Relaxed structures: Fddd TiSi2(111) on Pm-3n Mo3Si(100)

4 cells of TiSi2(111) on 4 of Mo3Si(100), with [1-10] along [010]; the film is strained by +3.3% and +2.7% in the plane and −1.1% along its normal. The learned potential PET-MAD placed the film on the substrate, for up to three pairs of terminations. DFT then relaxed up to 6 Å on each side of the interface, with the rest of the substrate held and the rest of the film rigid, and the same atoms of each slab alone.

The interface (60 Mo, 84 Si and 32 Ti atoms), relaxed in r2SCAN+rVV10:
176
Lattice="4.8845 0 0 0 19.5378 0 0 0 38.4" pbc="T T F"
Si 2.441 2.441 6.501
Si 2.441 7.326 6.501
Si 2.441 12.21 6.501
Si 2.441 17.095 6.501
Mo 3.618 0 6.619
Mo 1.268 4.878 6.616
Mo 3.618 4.885 6.619
Mo 1.268 9.763 6.616
Mo 3.618 9.769 6.619
Mo 1.268 14.647 6.616
Mo 3.618 14.653 6.619
Mo 1.268 19.532 6.616
Mo 0 2.441 7.437
Mo 0 7.326 7.437
Mo 0 12.21 7.437
Mo 0 17.094 7.437
Si 0.002 0.002 8.864
Mo 2.443 1.226 8.875
Mo 2.443 3.661 8.874
Si 0.002 4.886 8.864
Mo 2.443 6.11 8.875
Mo 2.443 8.545 8.874
Si 0.002 9.771 8.864
Mo 2.443 10.995 8.875
Mo 2.443 13.43 8.874
Si 0.002 14.655 8.864
Mo 2.443 15.879 8.875
Mo 2.443 18.314 8.874
Mo 0 2.442 10.005
Mo 0 7.326 10.005
Mo 0 12.211 10.005
Mo 0 17.095 10.005
Mo 1.221 0 11.255
Mo 3.663 0 11.255
Si 2.442 2.442 11.255
Mo 1.221 4.884 11.255
Mo 3.663 4.884 11.255
Si 2.442 7.327 11.255
Mo 1.221 9.769 11.255
Mo 3.663 9.769 11.255
Si 2.442 12.211 11.255
Mo 1.221 14.653 11.255
Mo 3.663 14.653 11.255
Si 2.442 17.096 11.255
Mo 0.001 7.327 12.44
Mo 4.877 2.424 12.468
Mo 0.011 12.224 12.478
Mo 4.88 17.09 12.511
Mo 2.43 3.67 13.644
Mo 2.46 8.563 13.628
Mo 2.47 10.999 13.639
Mo 2.437 1.206 13.697
Si 4.863 4.88 13.673
Mo 2.432 6.11 13.657
Si 0.023 9.791 13.664
Mo 2.446 13.438 13.685
Si 4.882 14.659 13.726
Mo 2.439 15.868 13.698
Mo 2.436 18.308 13.715
Si 0 19.518 13.737
Mo 4.848 2.45 14.911
Mo 0.018 7.353 14.852
Mo 0.026 12.218 14.93
Mo 4.882 17.083 14.991
Si 2.326 2.546 16.012
Si 2.53 7.407 16.014
Mo 1.361 9.789 16.041
Mo 1.123 4.915 16.062
Mo 3.577 4.929 16.111
Mo 3.75 9.79 16.059
Si 2.488 12.15 16.061
Mo 1.22 14.63 16.146
Si 2.426 17.022 16.14
Mo 1.213 0.005 16.226
Mo 3.626 14.616 16.172
Mo 3.644 19.512 16.166
Mo 0.273 7.345 17.28
Mo 4.497 2.558 17.368
Mo 0.113 12.182 17.446
Mo 4.82 17.137 17.528
Si 2.537 1.288 18.114
Si 2.173 5.987 18.123
Si 0.327 9.742 18.296
Si 2.582 13.14 18.311
Si 4.771 14.657 18.433
Si 2.331 18.2 18.372
Ti 2.244 15.639 18.884
Ti 2.773 10.548 18.975
Ti 0.371 0.44 19.13
Ti 4.417 5.351 19.114
Si 3.769 8.01 19.148
Si 0.832 3.119 19.313
Ti 1.567 7.568 20.143
Ti 0.512 12.484 20.062
Ti 4.311 17.267 20.097
Ti 3.171 2.603 20.171
Si 2.912 0.003 20.439
Si 1.949 4.914 20.422
Si 0.515 9.937 20.613
Si 4.003 14.694 20.651
Si 4.117 6.821 21.348
Si 2.937 11.764 21.259
Si 1.828 16.639 21.291
Si 0.553 1.901 21.429
Si 4.41 4.299 21.618
Si 2.998 9.202 21.587
Si 1.819 14.098 21.592
Si 0.709 18.918 21.59
Si 3.099 1.38 22.552
Si 1.846 6.285 22.552
Si 0.602 11.202 22.642
Si 4.367 16.084 22.567
Ti 1.873 3.67 22.836
Ti 0.557 8.558 22.806
Ti 4.245 13.441 22.813
Ti 3.061 18.321 22.824
Ti 0.602 0.778 23.779
Ti 4.266 5.662 23.779
Ti 3.045 10.547 23.779
Ti 1.823 15.431 23.779
Si 4.247 3.053 24.064
Si 3.026 7.937 24.064
Si 1.804 12.822 24.064
Si 0.583 17.706 24.064
Si 3.013 0.132 25.006
Si 1.791 5.016 25.006
Si 0.57 9.901 25.006
Si 4.234 14.785 25.006
Si 1.892 2.453 25.266
Si 0.671 7.337 25.266
Si 4.335 12.222 25.266
Si 3.114 17.106 25.266
Si 4.32 4.41 26.199
Si 3.099 9.295 26.199
Si 1.878 14.179 26.199
Si 0.657 19.063 26.199
Ti 4.303 1.808 26.491
Ti 3.082 6.692 26.491
Ti 1.861 11.577 26.491
Ti 0.64 16.461 26.491
Ti 1.858 3.819 27.422
Ti 0.637 8.703 27.422
Ti 4.3 13.588 27.422
Ti 3.079 18.472 27.422
Si 1.79 1.159 27.706
Si 0.569 6.044 27.706
Si 4.232 10.928 27.706
Si 3.011 15.812 27.706
Si 4.25 3.202 28.694
Si 3.029 8.086 28.694
Si 1.808 12.971 28.694
Si 0.587 17.855 28.694
Si 4.361 0.628 28.943
Si 3.14 5.513 28.943
Si 1.919 10.397 28.943
Si 0.698 15.282 28.943
Si 1.93 2.591 29.656
Si 0.709 7.476 29.656
Si 4.373 12.36 29.656
Si 3.152 17.245 29.656
Ti 1.875 0 30.263
Ti 0.654 4.884 30.263
Ti 4.317 9.769 30.263
Ti 3.096 14.653 30.263
Ti 4.31 2.029 31.098
Ti 3.089 6.913 31.098
Ti 1.868 11.798 31.098
Ti 0.646 16.682 31.098
Si 3.173 4.391 31.386
Si 1.952 9.276 31.386
Si 0.731 14.16 31.386
Si 4.394 19.045 31.386
Si 1.835 2.42 31.973
Si 0.614 7.304 31.973
Si 4.277 12.189 31.973
Si 3.056 17.073 31.973

The strained slab of Fddd TiSi2(111) alone (64 Si and 32 Ti atoms), relaxed in r2SCAN+rVV10:
96
Lattice="4.8845 0 0 0 19.5378 0 0 0 26.88" pbc="T T F"
Si 3.095 0.207 6.56
Si 1.873 5.091 6.56
Si 0.652 9.976 6.56
Si 4.316 14.86 6.56
Si 0.536 3.155 7.206
Si 4.2 8.039 7.206
Si 2.979 12.924 7.206
Si 1.758 17.808 7.206
Ti 0.608 0.623 7.476
Ti 4.271 5.508 7.476
Ti 3.05 10.392 7.476
Ti 1.829 15.277 7.476
Ti 3.026 2.65 8.282
Ti 1.805 7.535 8.282
Ti 0.584 12.419 8.282
Ti 4.247 17.304 8.282
Si 3.026 0.068 8.885
Si 1.805 4.952 8.885
Si 0.584 9.837 8.885
Si 4.247 14.721 8.885
Si 0.554 2.012 9.628
Si 4.217 6.897 9.628
Si 2.996 11.781 9.628
Si 1.775 16.666 9.628
Si 4.339 4.31 9.868
Si 3.118 9.194 9.868
Si 1.897 14.079 9.868
Si 0.676 18.963 9.868
Si 3.084 1.45 10.868
Si 1.863 6.334 10.868
Si 0.641 11.219 10.868
Si 4.305 16.103 10.868
Ti 1.826 3.702 11.129
Ti 0.605 8.586 11.129
Ti 4.268 13.471 11.129
Ti 3.047 18.355 11.129
Ti 0.61 0.8 12.084
Ti 4.274 5.684 12.084
Ti 3.052 10.568 12.084
Ti 1.831 15.453 12.084
Si 4.255 3.075 12.369
Si 3.033 7.959 12.369
Si 1.812 12.844 12.369
Si 0.591 17.728 12.369
Si 3.02 0.154 13.311
Si 1.799 5.038 13.311
Si 0.578 9.923 13.311
Si 4.242 14.807 13.311
Si 1.9 2.474 13.571
Si 0.679 7.359 13.571
Si 4.343 12.243 13.571
Si 3.122 17.128 13.571
Si 4.328 4.432 14.504
Si 3.107 9.316 14.504
Si 1.886 14.201 14.504
Si 0.665 19.085 14.504
Ti 4.311 1.83 14.796
Ti 3.09 6.714 14.796
Ti 1.869 11.599 14.796
Ti 0.648 16.483 14.796
Ti 1.866 3.841 15.727
Ti 0.645 8.725 15.727
Ti 4.308 13.61 15.727
Ti 3.087 18.494 15.727
Si 1.798 1.181 16.011
Si 0.577 6.065 16.011
Si 4.24 10.95 16.011
Si 3.019 15.834 16.011
Si 4.258 3.224 16.999
Si 3.037 8.108 16.999
Si 1.816 12.992 16.999
Si 0.595 17.877 16.999
Si 4.369 0.65 17.248
Si 3.148 5.535 17.248
Si 1.927 10.419 17.248
Si 0.706 15.304 17.248
Si 1.938 2.613 17.961
Si 0.717 7.498 17.961
Si 4.381 12.382 17.961
Si 3.159 17.267 17.961
Ti 1.883 0.022 18.569
Ti 0.662 4.906 18.569
Ti 4.325 9.79 18.569
Ti 3.104 14.675 18.569
Ti 4.318 2.051 19.403
Ti 3.097 6.935 19.403
Ti 1.875 11.82 19.403
Ti 0.654 16.704 19.403
Si 3.181 4.413 19.691
Si 1.96 9.298 19.691
Si 0.739 14.182 19.691
Si 4.402 19.067 19.691
Si 1.843 2.442 20.278
Si 0.622 7.326 20.278
Si 4.285 12.211 20.278
Si 3.064 17.095 20.278

The interface (60 Mo, 84 Si and 32 Ti atoms), relaxed in r2SCAN+rVV10:
176
Lattice="4.8845 0 0 0 19.5378 0 0 0 40.32" pbc="T T F"
Mo 4.884 2.435 7.203
Mo 4.884 7.32 7.203
Mo 4.884 12.204 7.203
Mo 4.884 17.088 7.203
Si 0.001 0 8.215
Si 0.001 4.885 8.215
Si 0.001 9.769 8.215
Si 0.001 14.654 8.215
Mo 2.445 1.223 8.383
Mo 2.444 3.66 8.379
Mo 2.445 6.107 8.383
Mo 2.444 8.544 8.379
Mo 2.445 10.991 8.383
Mo 2.444 13.429 8.379
Mo 2.445 15.876 8.383
Mo 2.444 18.313 8.379
Mo 0.002 2.442 9.52
Mo 0.002 7.326 9.52
Mo 0.002 12.211 9.52
Mo 0.002 17.095 9.52
Mo 1.216 0.001 10.753
Mo 3.668 -0.001 10.752
Si 2.444 2.445 10.756
Mo 1.216 4.885 10.753
Mo 3.668 4.884 10.752
Si 2.444 7.33 10.756
Mo 1.216 9.769 10.753
Mo 3.668 9.768 10.752
Si 2.444 12.214 10.756
Mo 1.216 14.654 10.753
Mo 3.668 14.653 10.752
Si 2.444 17.099 10.756
Mo 0.001 2.44 11.989
Mo 0.001 7.325 11.989
Mo 0.001 12.209 11.989
Mo 0.001 17.094 11.989
Si 0 0 13.186
Mo 2.442 1.221 13.186
Mo 2.442 3.663 13.186
Si 0 4.884 13.186
Mo 2.442 6.106 13.186
Mo 2.442 8.548 13.186
Si 0 9.769 13.186
Mo 2.442 10.99 13.186
Mo 2.442 13.432 13.186
Si 0 14.653 13.186
Mo 2.442 15.874 13.186
Mo 2.442 18.317 13.186
Mo 0.013 2.434 14.437
Mo 4.857 7.328 14.471
Mo 0.015 12.216 14.468
Mo 0.004 17.094 14.454
Mo 3.662 0.001 15.598
Si 2.462 2.448 15.603
Mo 1.183 4.883 15.553
Mo 3.632 4.884 15.571
Si 2.403 7.351 15.598
Mo 1.187 9.769 15.57
Mo 3.633 9.769 15.552
Si 2.467 12.235 15.597
Mo 1.297 14.661 15.569
Mo 3.733 14.657 15.58
Si 2.447 17.103 15.633
Mo 1.221 19.533 15.586
Mo 0.032 2.424 16.952
Mo 0.111 12.204 17.046
Mo 0.02 17.101 16.988
Mo 4.726 7.307 17.086
Mo 2.247 6.094 17.874
Si 4.739 9.728 17.907
Mo 2.519 10.965 17.883
Si 0.224 14.618 17.908
Mo 2.466 1.246 17.962
Mo 2.475 3.731 17.972
Si 4.825 4.884 17.962
Mo 2.216 8.641 17.997
Mo 2.692 13.501 17.972
Mo 2.534 15.891 18.031
Mo 2.4 18.376 18.015
Si 0.001 19.529 18.007
Si 4.391 2.626 19.334
Si 1.206 12.339 19.434
Si 0.638 17.071 19.394
Si 3.636 7.306 19.497
Si 3.242 0.116 20.143
Si 1.706 4.911 20.117
Si 0.876 9.924 20.091
Si 3.978 14.697 20.058
Ti 1.007 7.327 20.332
Ti 3.906 12.093 20.326
Ti 1.92 2.407 20.454
Ti 3.074 17.102 20.471
Ti 1.703 14.187 21.114
Ti 3.153 9.278 21.193
Ti 0.748 19.04 21.177
Ti 4.258 4.343 21.285
Si 4.36 1.75 21.679
Si 3.064 6.627 21.743
Si 0.545 16.472 21.725
Si 1.81 11.539 21.751
Si 0.625 8.603 22.54
Si 4.216 13.477 22.518
Si 1.823 3.736 22.585
Si 3.076 18.426 22.591
Si 1.978 1.152 22.805
Si 0.763 6.05 22.765
Si 4.353 10.921 22.79
Si 3.119 15.776 22.771
Si 4.362 3.125 23.748
Si 3.182 8.049 23.732
Si 1.86 12.92 23.781
Si 0.706 17.796 23.757
Ti 4.358 0.532 24.044
Ti 3.152 5.415 24.019
Ti 1.876 10.306 24.027
Ti 0.624 15.176 24.002
Ti 1.881 2.51 24.977
Ti 0.66 7.394 24.977
Ti 4.323 12.279 24.977
Ti 3.102 17.163 24.977
Si 0.641 4.785 25.262
Si 4.304 9.67 25.262
Si 3.083 14.554 25.262
Si 1.862 19.439 25.262
Si 4.291 1.864 26.204
Si 3.07 6.749 26.204
Si 1.849 11.633 26.204
Si 0.628 16.518 26.204
Si 3.171 4.185 26.464
Si 1.95 9.069 26.464
Si 0.729 13.954 26.464
Si 4.392 18.838 26.464
Si 1.935 1.258 27.397
Si 0.714 6.142 27.397
Si 4.378 11.027 27.397
Si 3.157 15.911 27.397
Ti 0.697 3.54 27.689
Ti 4.361 8.425 27.689
Ti 3.139 13.309 27.689
Ti 1.918 18.194 27.689
Ti 4.358 0.667 28.619
Ti 3.137 5.551 28.619
Ti 1.915 10.436 28.619
Ti 0.694 15.32 28.619
Si 3.069 2.892 28.904
Si 1.848 7.776 28.904
Si 0.627 12.66 28.904
Si 4.29 17.545 28.904
Si 1.865 0.05 29.892
Si 0.644 4.934 29.892
Si 4.307 9.818 29.892
Si 3.086 14.703 29.892
Si 0.755 2.361 30.141
Si 4.419 7.245 30.141
Si 3.198 12.13 30.141
Si 1.976 17.014 30.141
Si 3.209 4.324 30.854
Si 1.988 9.208 30.854
Si 0.767 14.093 30.854
Si 4.43 18.977 30.854
Ti 3.153 1.732 31.461
Ti 1.932 6.617 31.461
Ti 0.711 11.501 31.461
Ti 4.374 16.385 31.461
Ti 0.704 3.761 32.296
Ti 4.367 8.646 32.296
Ti 3.146 13.53 32.296
Ti 1.925 18.415 32.296
Si 0.788 1.239 32.584
Si 4.452 6.124 32.584
Si 3.23 11.008 32.584
Si 2.009 15.893 32.584
Si 3.113 4.152 33.171
Si 1.892 9.037 33.171
Si 0.671 13.921 33.171
Si 4.334 18.806 33.171
